Relaxed crystal structures

Hf3Se2 (I4/mmm), relaxed in rev-vdW-DF2:
{"group": "I4/mmm", "cell": {"a": 3.549, "c": 16.638}, "sites": [["Hf", "2a", 0, 0, 0], ["Hf", "4e", 0, 0, 0.3923], ["Se", "4e", 0, 0, 0.1716]]}

Hf3Te2 (I4/mmm), relaxed in rev-vdW-DF2:
{"group": "I4/mmm", "cell": {"a": 3.685, "c": 18.047}, "sites": [["Hf", "2a", 0, 0, 0], ["Hf", "4e", 0, 0, 0.4061], ["Te", "4e", 0, 0, 0.1682]]}

HfTe2 (P-3m1), relaxed in rev-vdW-DF2:
{"group": "P-3m1", "cell": {"a": 3.934, "c": 6.693}, "sites": [["Hf", "1a", 0, 0, 0], ["Te", "2d", "1/3", "2/3", 0.2657]]}

HfTe2 (P-3m1), relaxed in r2SCAN+rVV10:
{"group": "P-3m1", "cell": {"a": 3.977, "c": 6.771}, "sites": [["Hf", "1a", 0, 0, 0], ["Te", "2d", "1/3", "2/3", 0.2576]]}

TiSe2 (P-3m1), relaxed in rev-vdW-DF2:
{"group": "P-3m1", "cell": {"a": 3.517, "c": 6.015}, "sites": [["Ti", "1a", 0, 0, 0], ["Se", "2d", "1/3", "2/3", 0.2576]]}

In3Te4 (R-3m), relaxed in rev-vdW-DF2:
{"group": "R-3m", "cell": {"a": 4.321, "c": 40.332}, "sites": [["In", "3a", 0, 0, 0], ["In", "6c", 0, 0, 0.4275], ["Te", "6c", 0, 0, 0.131], ["Te", "6c", 0, 0, 0.2896]]}

Sr2N (R-3m), relaxed in rev-vdW-DF2:
{"group": "R-3m", "cell": {"a": 3.814, "c": 20.638}, "sites": [["Sr", "6c", 0, 0, 0.2669], ["N", "3a", 0, 0, 0]]}

In3Te4 (P-3m1), relaxed in rev-vdW-DF2:
{"group": "P-3m1", "cell": {"a": 4.448, "c": 14.701}, "sites": [["In", "1a", 0, 0, 0], ["In", "2d", "1/3", "2/3", 0.3046], ["Te", "2d", "1/3", "2/3", 0.1129], ["Te", "2d", "1/3", "2/3", 0.6052]]}
